Relaxed structures: P6/mmm YB2(10-11) on Pnma TiB(001)

6 cells of YB2(10-11) on 5 of TiB(001), with [1-10-1] along [1-10]; the film is strained by +0.4% and −2.5% in the plane and +0.4% along its normal. The learned potential PET-MAD placed the film on the substrate, for up to three pairs of terminations. DFT then relaxed up to 6 Å on each side of the interface, with the rest of the substrate held and the rest of the film rigid, and the same atoms of each slab alone.

The interface (132 B, 60 Ti and 36 Y atoms), relaxed in r2SCAN+rVV10:
228
Lattice="3.0472 6.1006 0 -12.1888 6.1006 0 0 0 40.32" pbc="T T F"
Ti -0.767 1.105 6.995
Ti -9.909 7.205 6.995
Ti -6.862 7.205 6.995
Ti -3.814 7.205 6.995
Ti -0.767 7.205 6.995
Ti -6.859 4.132 8.003
Ti -3.812 4.132 8.003
Ti -0.765 4.132 8.003
Ti -9.906 10.232 8.003
Ti -6.859 10.232 8.003
B -11.431 5.927 8.103
B -8.384 5.927 8.103
B -5.337 5.927 8.103
B -2.29 5.927 8.103
B 0.758 5.927 8.103
B -9.906 6.251 9.038
B -6.859 6.251 9.038
B -3.811 6.251 9.038
B -0.764 6.251 9.038
B 2.283 6.251 9.038
Ti -2.287 1.974 9.128
Ti 0.761 1.974 9.128
Ti -8.381 8.075 9.128
Ti -5.334 8.075 9.128
Ti -2.287 8.075 9.128
Ti -8.382 4.988 10.261
Ti -5.334 4.988 10.261
Ti -2.287 4.988 10.261
Ti 0.76 4.988 10.261
Ti -8.382 11.088 10.261
B -3.81 3.221 10.412
B -0.763 3.221 10.412
B -9.905 9.322 10.412
B -6.858 9.322 10.412
B -3.811 9.322 10.412
B -5.335 2.857 11.314
B -2.288 2.857 11.314
B 0.76 2.857 11.314
B -8.382 8.958 11.314
B -5.335 8.958 11.314
Ti -0.762 1.068 11.403
Ti -9.904 7.168 11.403
Ti -6.857 7.168 11.403
Ti -3.81 7.168 11.403
Ti -0.762 7.168 11.403
Ti -6.856 4.133 12.554
Ti -3.809 4.133 12.554
Ti -0.762 4.133 12.554
Ti -9.903 10.234 12.554
Ti -6.856 10.234 12.554
B -11.427 5.917 12.655
B -8.38 5.917 12.655
B -5.333 5.917 12.655
B -2.285 5.917 12.655
B 0.762 5.917 12.655
B -9.903 6.284 13.566
B -6.856 6.284 13.566
B -3.809 6.284 13.566
B -0.762 6.285 13.566
B 2.285 6.284 13.566
Ti -2.285 1.967 13.667
Ti 0.762 1.967 13.667
Ti -8.38 8.068 13.667
Ti -5.333 8.068 13.667
Ti -2.285 8.068 13.667
Ti -8.372 5.02 14.836
Ti -5.334 5.012 14.841
Ti -2.29 5 14.829
Ti 0.756 5.017 14.834
Ti -8.379 11.111 14.816
B -0.769 3.235 14.939
B -9.904 9.339 14.915
B -6.847 9.352 14.925
B -3.806 9.352 14.946
B -3.81 3.232 14.959
B -5.335 2.858 15.838
B 0.761 2.862 15.839
B -8.376 8.975 15.829
B -5.322 8.985 15.842
Ti -0.777 1.089 15.898
B -2.297 2.857 15.854
Ti -9.889 7.19 15.89
Ti -6.857 7.214 15.906
Ti -3.808 7.207 15.886
Ti -0.767 7.183 15.951
Ti -0.765 4.081 17.133
B -11.416 5.9 17.102
B -5.353 5.954 17.109
Ti -9.891 10.218 17.087
Ti -6.857 10.201 17.13
Ti -6.787 4.124 17.19
Ti -3.873 4.06 17.221
B -2.277 5.848 17.157
B -8.367 5.907 17.178
B 0.749 5.887 17.193
B -3.807 6.225 17.86
B -9.907 6.253 17.959
B -6.872 6.311 18.001
B 2.314 6.267 17.972
B -0.794 6.207 18.061
Ti 0.781 1.91 18.163
Ti -8.369 8.032 18.244
Ti -5.345 8.137 18.236
Ti -2.27 1.892 18.271
Ti -2.382 7.855 18.304
B -5.206 3.7 19.116
Ti -8.381 11.168 19.239
B -9.859 9.351 19.278
B -0.726 3.251 19.424
Ti -2.403 5.005 19.421
Ti -5.219 5.8 19.395
B -3.827 9.428 19.382
Ti -8.41 5.203 19.487
Ti 0.887 5.314 19.451
B -6.888 9.422 19.622
B -3.723 3.123 19.681
B 0.836 3.199 19.971
B -2.134 2.709 20.344
B -8.527 8.914 20.301
B -4.165 7.92 20.372
B -5.233 9.305 20.481
B -10.083 9.74 21.124
B -3.152 3.556 21.403
B -4.116 6.468 21.376
B -9.164 6.615 21.413
B 0.924 6.579 21.441
Y -1.542 7.364 21.403
Y 0.358 1.289 21.454
Y -6.693 7.428 21.478
Y -5.836 4.178 21.637
Y -0.631 4.326 21.787
B 2.038 5.287 21.943
Y -7.576 10.528 21.874
B -3.052 5.212 22.023
B -9.092 8.323 21.97
B -2.096 2.145 22.104
B -8.138 5.458 22.07
B -4.05 8.039 22.139
B -7.093 5.587 23.545
B -3.029 8.577 23.549
B -0.993 2.517 23.573
B -2.02 5.59 23.584
B -8.075 8.642 23.565
B -9.113 11.728 23.579
Y -3.552 3.374 23.936
Y 1.569 3.4 23.884
Y -4.582 6.383 23.938
Y 0.513 6.427 23.949
Y -9.631 6.491 23.944
Y -5.55 9.456 23.907
B 0.028 1.19 24.296
B -6.081 4.209 24.299
B -7.083 7.282 24.311
B -2.009 7.26 24.298
B -0.979 4.228 24.358
B -8.077 10.344 24.366
B -6.007 7.638 25.847
B -5.005 4.575 25.862
B 0.089 4.578 25.86
B -0.931 7.64 25.854
B -11.09 7.653 25.85
B -7.022 10.69 25.861
Y -1.435 2.386 26.227
Y -7.529 5.436 26.227
Y -2.45 5.436 26.227
Y 2.628 5.436 26.227
Y -8.545 8.486 26.227
Y -3.466 8.486 26.227
B -3.964 3.237 26.603
B 1.115 3.237 26.603
B -10.058 6.287 26.603
B -4.98 6.287 26.603
B 0.099 6.287 26.603
B -5.995 9.337 26.603
B -2.878 3.6 28.155
B -8.972 6.65 28.155
B -3.893 6.65 28.155
B 1.185 6.65 28.155
B -9.988 9.701 28.155
B -4.909 9.701 28.155
Y 0.689 1.4 28.53
Y -5.405 4.45 28.53
Y -0.327 4.45 28.53
Y -6.421 7.5 28.53
Y -1.343 7.5 28.53
Y -7.437 10.55 28.53
B -1.838 2.251 28.895
B -7.932 5.302 28.895
B -2.854 5.302 28.895
B 2.225 5.302 28.895
B -8.948 8.352 28.895
B -3.869 8.352 28.895
B -0.75 2.614 30.501
B -6.845 5.665 30.501
B -1.766 5.665 30.501
B -7.86 8.715 30.501
B -2.781 8.715 30.501
B -8.876 11.765 30.501
Y -3.262 3.47 30.779
Y -9.357 6.521 30.779
Y -4.278 6.521 30.779
Y 0.801 6.52 30.779
Y -10.372 9.571 30.779
Y -5.294 9.571 30.779
B 0.251 1.254 31.206
B -5.843 4.304 31.206
B -0.764 4.304 31.206
B -6.859 7.354 31.206
B -1.78 7.354 31.206
B -7.874 10.405 31.206
B -4.644 4.703 32.782
B 0.435 4.703 32.782
B -10.738 7.753 32.782
B -5.659 7.753 32.782
B -0.581 7.753 32.782
B -6.675 10.803 32.782
B -3.624 3.35 33.233
B 1.455 3.35 33.233
B -9.718 6.4 33.233
B -4.64 6.4 33.233
B 0.439 6.4 33.233
B -5.655 9.45 33.233
Y -1.08 2.5 33.274
Y -7.174 5.551 33.274
Y -2.096 5.551 33.274
Y -8.19 8.601 33.274
Y -3.111 8.601 33.274
Y -9.206 11.651 33.274

The strained slab of P6/mmm YB2(10-11) alone (72 B and 36 Y atoms), relaxed in r2SCAN+rVV10:
108
Lattice="3.0472 6.1006 0 -12.1888 6.1006 0 0 0 25.6" pbc="T T F"
Y -0.046 1.356 6.943
Y -6.14 4.406 6.943
Y -1.061 4.406 6.943
Y -7.156 7.456 6.943
Y -2.077 7.456 6.943
Y -8.171 10.507 6.943
B -3.585 3.564 6.974
B 1.494 3.564 6.974
B -9.68 6.614 6.974
B -4.601 6.614 6.974
B 0.478 6.614 6.974
B -5.617 9.665 6.974
B -2.569 2.208 7.44
B -8.663 5.259 7.44
B -3.584 5.259 7.44
B 1.494 5.259 7.44
B -9.679 8.309 7.44
B -4.6 8.309 7.44
B -1.393 2.6 8.98
B -7.488 5.651 8.98
B -2.409 5.651 8.98
B 2.67 5.651 8.98
B -8.504 8.701 8.98
B -3.425 8.701 8.98
Y -3.998 3.426 9.395
Y 1.081 3.426 9.395
Y -10.092 6.476 9.395
Y -5.013 6.476 9.395
Y 0.065 6.476 9.395
Y -6.029 9.527 9.395
B -0.4 1.237 9.706
B -6.495 4.288 9.706
B -1.416 4.288 9.706
B -7.51 7.338 9.706
B -2.432 7.338 9.706
B -8.526 10.388 9.706
B 0.674 1.596 11.286
B -5.42 4.646 11.286
B -0.342 4.646 11.286
B -6.436 7.696 11.286
B -1.358 7.696 11.286
B -7.452 10.747 11.286
Y -1.863 2.443 11.648
Y -7.958 5.494 11.648
Y -2.879 5.494 11.648
Y 2.2 5.494 11.648
Y -8.973 8.544 11.648
Y -3.895 8.544 11.648
B -4.392 3.295 12.024
B 0.686 3.295 12.024
B -10.487 6.345 12.024
B -5.408 6.345 12.024
B -0.329 6.345 12.024
B -6.424 9.395 12.024
B -3.306 3.658 13.576
B 1.772 3.658 13.576
B -9.401 6.708 13.576
B -4.322 6.708 13.576
B 0.757 6.708 13.576
B -5.338 9.758 13.576
Y 0.26 1.457 13.951
Y -5.834 4.508 13.951
Y -0.755 4.508 13.951
Y -6.85 7.558 13.951
Y -1.771 7.558 13.951
Y -7.865 10.608 13.951
B -2.266 2.309 14.315
B -8.361 5.36 14.315
B -3.282 5.36 14.315
B 1.797 5.36 14.315
B -9.377 8.41 14.315
B -4.298 8.41 14.315
B -1.179 2.672 15.922
B -7.273 5.723 15.922
B -2.194 5.723 15.922
B -8.289 8.773 15.922
B -3.21 8.773 15.922
B -9.305 11.823 15.922
Y -3.691 3.528 16.2
Y 1.388 3.528 16.2
Y -9.785 6.578 16.2
Y -4.707 6.578 16.2
Y 0.372 6.578 16.2
Y -5.722 9.629 16.2
B -0.177 1.312 16.627
B -6.271 4.362 16.627
B -1.193 4.362 16.627
B -7.287 7.412 16.627
B -2.208 7.412 16.627
B -8.303 10.463 16.627
B -5.072 4.761 18.203
B 0.007 4.761 18.203
B -11.166 7.811 18.203
B -6.088 7.811 18.203
B -1.009 7.811 18.203
B -7.104 10.861 18.203
Y -1.509 2.558 18.695
B -4.053 3.408 18.653
B 1.026 3.408 18.653
Y -7.603 5.609 18.695
Y -2.524 5.609 18.695
Y 2.554 5.608 18.695
B -10.147 6.458 18.653
B -5.068 6.458 18.653
B 0.01 6.458 18.653
Y -8.619 8.659 18.695
Y -3.54 8.659 18.695
B -6.084 9.508 18.653

The interface (132 B, 60 Ti and 36 Y atoms), relaxed in r2SCAN+rVV10:
228
Lattice="3.0472 6.1006 0 -12.1888 6.1006 0 0 0 40.32" pbc="T T F"
Ti -6.859 4.271 7.13
Ti -3.812 4.271 7.13
Ti -0.764 4.271 7.13
Ti -9.906 10.371 7.13
Ti -6.859 10.371 7.13
B -11.428 5.835 7.408
B -8.381 5.835 7.408
B -5.334 5.835 7.408
B -2.286 5.835 7.408
B 0.761 5.835 7.408
B -9.904 6.303 8.082
B -6.857 6.303 8.082
B -3.81 6.303 8.082
B -0.763 6.303 8.082
B 2.284 6.303 8.082
Ti -2.286 1.95 8.241
Ti 0.761 1.95 8.241
Ti -8.38 8.051 8.241
Ti -5.333 8.051 8.241
Ti -2.286 8.051 8.241
B -3.81 3.222 9.502
B -0.763 3.222 9.502
Ti -8.382 4.994 9.457
Ti -5.335 4.994 9.457
Ti -2.288 4.994 9.457
Ti 0.76 4.994 9.457
B -9.905 9.323 9.502
B -6.857 9.323 9.502
B -3.81 9.323 9.502
Ti -8.382 11.095 9.457
B -5.334 2.857 10.411
B -2.287 2.857 10.411
B 0.76 2.857 10.411
B -8.381 8.957 10.411
B -5.334 8.957 10.411
Ti -0.762 1.078 10.522
Ti -9.904 7.179 10.522
Ti -6.856 7.179 10.522
Ti -3.809 7.179 10.522
Ti -0.762 7.179 10.522
Ti -6.856 4.133 11.687
Ti -3.808 4.133 11.687
Ti -0.761 4.133 11.687
Ti -9.903 10.234 11.687
Ti -6.856 10.234 11.687
B -11.426 5.918 11.794
B -8.379 5.918 11.794
B -5.332 5.918 11.794
B -2.285 5.918 11.794
B 0.762 5.918 11.794
B -9.903 6.284 12.694
B -6.856 6.284 12.694
B -3.809 6.284 12.694
B -0.762 6.285 12.694
B 2.285 6.284 12.694
Ti -2.285 1.967 12.795
Ti 0.762 1.967 12.795
Ti -8.38 8.068 12.795
Ti -5.333 8.068 12.795
Ti -2.285 8.068 12.795
Ti -8.38 5.017 13.958
Ti -5.333 5.017 13.958
Ti -2.285 5.018 13.958
Ti 0.762 5.018 13.958
Ti -8.38 11.118 13.958
B -3.809 3.234 14.06
B -0.762 3.234 14.06
B -9.903 9.335 14.06
B -6.856 9.335 14.06
B -3.809 9.335 14.06
B -5.333 2.873 14.95
B -2.283 2.867 14.957
B 0.765 2.867 14.957
B -8.379 8.965 14.964
B -5.338 8.967 14.967
Ti -0.76 1.081 15.073
Ti -9.897 7.173 15.085
Ti -6.861 7.188 15.09
Ti -3.82 7.185 15.07
Ti -0.75 7.177 15.061
Ti -6.866 4.137 16.242
Ti -0.755 4.137 16.243
Ti -3.8 4.164 16.225
Ti -9.9 10.238 16.241
B -2.28 5.895 16.345
B 0.766 5.912 16.348
Ti -6.858 10.226 16.27
B -11.424 5.895 16.376
B -8.384 5.896 16.382
B -5.334 5.927 16.363
B -0.754 6.273 17.236
Ti -2.278 8.048 17.195
Ti 0.776 1.934 17.268
Ti -2.274 1.985 17.291
B -9.906 6.254 17.287
B -6.862 6.261 17.266
B -3.797 6.293 17.254
B 2.283 6.277 17.263
Ti -8.377 8.063 17.343
Ti -5.351 8.06 17.379
B -3.781 3.31 18.5
Ti -5.303 5.066 18.505
B -9.935 9.34 18.522
B -3.797 9.332 18.526
B -0.746 3.267 18.637
Ti -8.374 4.976 18.629
Ti 0.768 5.031 18.556
Ti -2.268 5.059 18.618
Ti -8.438 11.144 18.584
B -6.855 9.323 18.793
B -5.303 2.868 19.114
B 0.772 2.728 19.257
B -2.299 2.897 19.427
Ti -0.75 7.363 19.381
Ti -7.06 7.168 19.53
B -8.489 9.028 19.457
Ti -0.902 1.183 19.612
Ti -9.753 7.228 19.622
Ti -3.64 7.298 19.644
B -5.293 8.818 19.577
B -2.375 2.515 21.157
B -3.273 5.678 21.163
B 1.795 5.668 21.178
B -8.392 5.787 21.159
B -9.295 8.863 21.161
B -4.487 8.791 21.263
Y -4.938 3.528 21.415
Y 0.039 3.543 21.435
Y -6.943 9.71 21.436
Y -0.904 6.44 21.668
Y -11.108 6.545 21.708
Y -5.916 6.523 21.666
B -1.334 1.277 21.943
B -8.406 7.402 21.851
B -2.444 4.333 21.973
B -7.496 4.368 21.962
B -3.407 7.437 21.954
B -9.489 10.443 21.974
B -2.353 7.768 23.438
B -0.3 1.668 23.481
B -6.408 4.699 23.454
B -1.338 4.665 23.474
B -7.387 7.787 23.473
B -8.43 10.789 23.477
Y -2.852 2.491 23.794
Y -3.863 5.538 23.836
Y 1.223 5.538 23.839
Y -8.925 5.573 23.822
Y -9.927 8.606 23.774
Y -4.888 8.613 23.851
B -5.382 3.347 24.193
B -0.295 3.342 24.215
B -6.375 6.409 24.227
B -1.316 6.398 24.217
B -7.392 9.461 24.207
B -11.467 6.412 24.251
B -4.294 3.706 25.752
B 0.788 3.702 25.755
B -10.385 6.765 25.762
B -5.309 6.761 25.765
B -0.228 6.761 25.757
B -6.327 9.816 25.757
Y -0.733 1.509 26.127
Y -6.827 4.559 26.127
Y -1.749 4.559 26.127
Y -7.843 7.61 26.127
Y -2.764 7.61 26.127
Y -8.859 10.66 26.127
B -3.262 2.36 26.503
B -9.357 5.41 26.503
B -4.278 5.41 26.503
B 0.801 5.41 26.503
B -10.372 8.461 26.503
B -5.294 8.461 26.503
B -2.176 2.723 28.055
B -8.271 5.774 28.055
B -3.192 5.774 28.055
B 1.887 5.774 28.055
B -9.286 8.824 28.055
B -4.208 8.824 28.055
Y -4.704 3.573 28.43
Y 0.375 3.573 28.43
Y -10.798 6.624 28.43
Y -5.72 6.624 28.43
Y -0.641 6.624 28.43
Y -6.735 9.674 28.43
B -1.136 1.375 28.794
B -7.231 4.425 28.794
B -2.152 4.425 28.794
B -8.246 7.476 28.794
B -3.168 7.476 28.794
B -9.262 10.526 28.794
B -0.049 1.738 30.401
B -6.143 4.788 30.401
B -1.064 4.788 30.401
B -7.159 7.839 30.401
B -2.08 7.839 30.401
B -8.174 10.889 30.401
Y -2.561 2.594 30.679
Y -8.655 5.644 30.679
Y -3.576 5.644 30.679
Y 1.502 5.644 30.679
Y -9.671 8.694 30.679
Y -4.592 8.694 30.679
B -5.141 3.428 31.105
B -0.063 3.428 31.105
B -11.236 6.478 31.105
B -6.157 6.478 31.105
B -1.078 6.478 31.105
B -7.173 9.528 31.105
B -3.942 3.826 32.681
B 1.137 3.826 32.681
B -10.036 6.877 32.681
B -4.958 6.877 32.681
B 0.121 6.877 32.681
B -5.973 9.927 32.681
B -2.922 2.473 33.132
B -9.017 5.524 33.132
B -3.938 5.524 33.132
B 1.141 5.524 33.132
B -10.033 8.574 33.132
B -4.954 8.574 33.132
Y -0.378 1.624 33.174
Y -6.473 4.674 33.174
Y -1.394 4.674 33.174
Y -7.489 7.724 33.174
Y -2.41 7.724 33.174
Y -8.504 10.775 33.174

The interface (132 B, 60 Ti and 36 Y atoms), relaxed in r2SCAN+rVV10:
228
Lattice="3.0472 6.1006 0 -12.1888 6.1006 0 0 0 40.32" pbc="T T F"
Ti -0.763 1.15 7.116
Ti -9.905 7.251 7.116
Ti -6.857 7.251 7.116
Ti -3.81 7.251 7.116
Ti -0.763 7.251 7.116
B -5.335 2.709 7.248
B -2.287 2.709 7.248
B 0.76 2.709 7.248
B -8.382 8.81 7.248
B -5.335 8.81 7.248
Ti -6.857 4.114 8.106
Ti -3.809 4.114 8.106
Ti -0.762 4.114 8.106
Ti -9.904 10.215 8.106
Ti -6.856 10.215 8.106
B -11.428 5.915 8.362
B -8.381 5.915 8.362
B -5.334 5.914 8.362
B -2.287 5.915 8.362
B 0.76 5.915 8.362
B -9.905 6.251 9.216
B -6.857 6.251 9.216
B -3.81 6.251 9.216
B -0.763 6.251 9.216
B 2.284 6.251 9.216
Ti -2.287 1.946 9.381
Ti 0.76 1.946 9.381
Ti -8.381 8.047 9.381
Ti -5.334 8.047 9.381
Ti -2.287 8.047 9.381
Ti -8.381 4.99 10.487
Ti -5.333 4.99 10.487
Ti -2.286 4.99 10.487
Ti 0.761 4.99 10.487
Ti -8.38 11.091 10.487
B -3.81 3.22 10.617
B -0.763 3.22 10.617
B -9.905 9.321 10.617
B -6.857 9.321 10.617
B -3.81 9.321 10.617
B -5.334 2.865 11.523
B -2.287 2.865 11.523
B 0.76 2.865 11.523
B -8.381 8.966 11.523
B -5.334 8.966 11.523
Ti -0.762 1.068 11.626
Ti -9.904 7.169 11.626
Ti -6.857 7.169 11.626
Ti -3.809 7.169 11.626
Ti -0.762 7.169 11.626
Ti -6.856 4.133 12.771
Ti -3.809 4.133 12.771
Ti -0.762 4.133 12.771
Ti -9.903 10.234 12.771
Ti -6.856 10.234 12.771
B -11.427 5.917 12.873
B -8.38 5.917 12.873
B -5.333 5.917 12.873
B -2.285 5.917 12.873
B 0.762 5.917 12.873
B -9.903 6.284 13.783
B -6.856 6.284 13.783
B -3.809 6.284 13.783
B -0.762 6.285 13.783
B 2.285 6.284 13.783
Ti -2.285 1.967 13.884
Ti 0.762 1.967 13.884
Ti -8.38 8.068 13.884
Ti -5.333 8.068 13.884
Ti -2.285 8.068 13.884
Ti -2.289 5.008 15.035
Ti 0.767 5.02 15.046
B -3.808 3.231 15.13
B -0.764 3.228 15.136
Ti -8.386 5.028 15.051
Ti -5.33 5.027 15.051
B -9.897 9.335 15.14
B -3.807 9.339 15.141
Ti -8.377 11.136 15.065
B -6.855 9.345 15.151
B -5.331 2.859 16.046
B 0.757 2.889 15.978
B -2.279 2.849 16.052
Ti -6.846 7.213 16.143
Ti -3.812 7.205 16.146
Ti -0.754 7.192 16.129
B -8.381 8.976 16.07
B -5.327 8.98 16.052
Ti -0.739 1.095 16.218
Ti -9.936 7.22 16.21
Ti -6.831 4.088 17.325
Ti -3.827 4.11 17.286
B -2.3 5.91 17.329
Ti -9.93 10.218 17.32
Ti -0.758 4.032 17.352
B -8.378 5.947 17.36
B -5.325 5.922 17.393
B 0.765 5.875 17.401
Ti -6.825 10.224 17.352
B -11.436 5.945 17.571
B -0.769 6.203 18.166
B -6.848 6.264 18.181
B -3.816 6.248 18.25
B 2.231 6.231 18.35
B -9.863 6.268 18.345
Ti -2.338 1.949 18.409
Ti -2.225 7.978 18.536
Ti -8.361 8.101 18.463
Ti -5.296 8.015 18.629
Ti 0.709 1.806 19.136
B -9.915 9.422 19.327
Ti -8.227 5.001 19.404
Ti -2.314 5.069 19.389
B -3.887 3.306 19.489
B -6.765 9.39 19.498
Ti 0.518 4.873 19.578
Ti -5.333 5.006 19.607
B -0.986 3.176 19.663
B -3.641 9.277 19.656
Ti -8.232 11.012 19.669
B -5.223 3.112 20.908
B -0.2 3.22 21.208
B -7.279 9.353 21.171
B -6.358 6.244 21.325
B -1.287 6.179 21.318
Y -1.798 1.026 21.379
B -11.441 6.326 21.406
Y -8.992 7.137 21.394
Y -3.834 7.084 21.404
Y -7.936 3.973 21.683
Y -2.857 3.957 21.68
Y -10.008 10.074 21.779
B 0.717 1.814 22.018
B -0.191 4.935 21.956
B -5.302 4.976 21.975
B -1.341 7.839 21.959
B -6.403 7.892 21.974
B -7.373 11.061 21.97
B -3.26 2.169 23.474
B -9.367 5.272 23.498
B -4.28 5.255 23.502
B 0.82 5.279 23.535
B -10.36 8.273 23.522
B -5.281 8.267 23.478
Y -5.775 3.024 23.806
Y -0.716 3.058 23.848
Y -7.813 9.142 23.816
Y -11.903 6.102 23.919
Y -6.83 6.09 23.891
Y -1.735 6.087 23.891
B -9.35 6.943 24.243
B -4.268 6.934 24.229
B 0.816 6.948 24.233
B -3.255 3.892 24.267
B 1.845 3.905 24.313
B -5.269 9.99 24.254
B -1.155 1.216 25.79
B -7.249 4.24 25.792
B -2.172 4.245 25.794
B -8.262 7.311 25.788
B -3.183 7.311 25.785
B -9.276 10.342 25.806
Y -3.69 2.051 26.164
Y -9.784 5.101 26.164
Y -4.705 5.101 26.164
Y 0.373 5.101 26.164
Y -10.8 8.152 26.164
Y -5.721 8.152 26.164
B -1.14 2.902 26.54
B -7.235 5.952 26.54
B -2.156 5.952 26.54
B 2.923 5.952 26.54
B -8.251 9.003 26.54
B -3.172 9.003 26.54
B -5.133 3.265 28.093
B -0.054 3.265 28.093
B -11.227 6.316 28.093
B -6.149 6.316 28.093
B -1.07 6.316 28.093
B -7.164 9.366 28.093
Y -1.566 1.065 28.468
Y -7.66 4.115 28.468
Y -2.582 4.115 28.468
Y -8.676 7.165 28.468
Y -3.598 7.165 28.468
Y -9.692 10.216 28.468
B -5.109 4.967 28.832
B -0.03 4.967 28.832
B -11.203 8.017 28.832
B -6.124 8.018 28.832
B -1.046 8.017 28.832
B -7.14 11.068 28.832
B -3.005 2.28 30.438
B -9.1 5.33 30.438
B -4.021 5.33 30.438
B 1.058 5.33 30.438
B -10.115 8.38 30.438
B -5.037 8.38 30.438
Y -5.517 3.135 30.716
Y -0.439 3.135 30.716
Y -11.612 6.186 30.716
Y -6.533 6.186 30.716
Y -1.455 6.186 30.716
Y -7.549 9.236 30.716
B -3.019 3.969 31.143
B -9.114 7.02 31.143
B -4.035 7.02 31.143
B 1.044 7.02 31.143
B -10.13 10.07 31.143
B -5.051 10.07 31.143
B -0.804 1.318 32.719
B -6.899 4.368 32.719
B -1.82 4.368 32.719
B -7.915 7.418 32.719
B -2.836 7.418 32.719
B -8.93 10.469 32.719
Y -3.335 2.166 33.212
B -5.879 3.015 33.17
B -0.8 3.015 33.17
Y -9.43 5.216 33.212
Y -4.351 5.216 33.212
Y 0.728 5.216 33.212
B -11.974 6.066 33.17
B -6.895 6.065 33.17
B -1.816 6.065 33.17
Y -10.445 8.266 33.212
Y -5.367 8.266 33.212
B -7.911 9.116 33.17
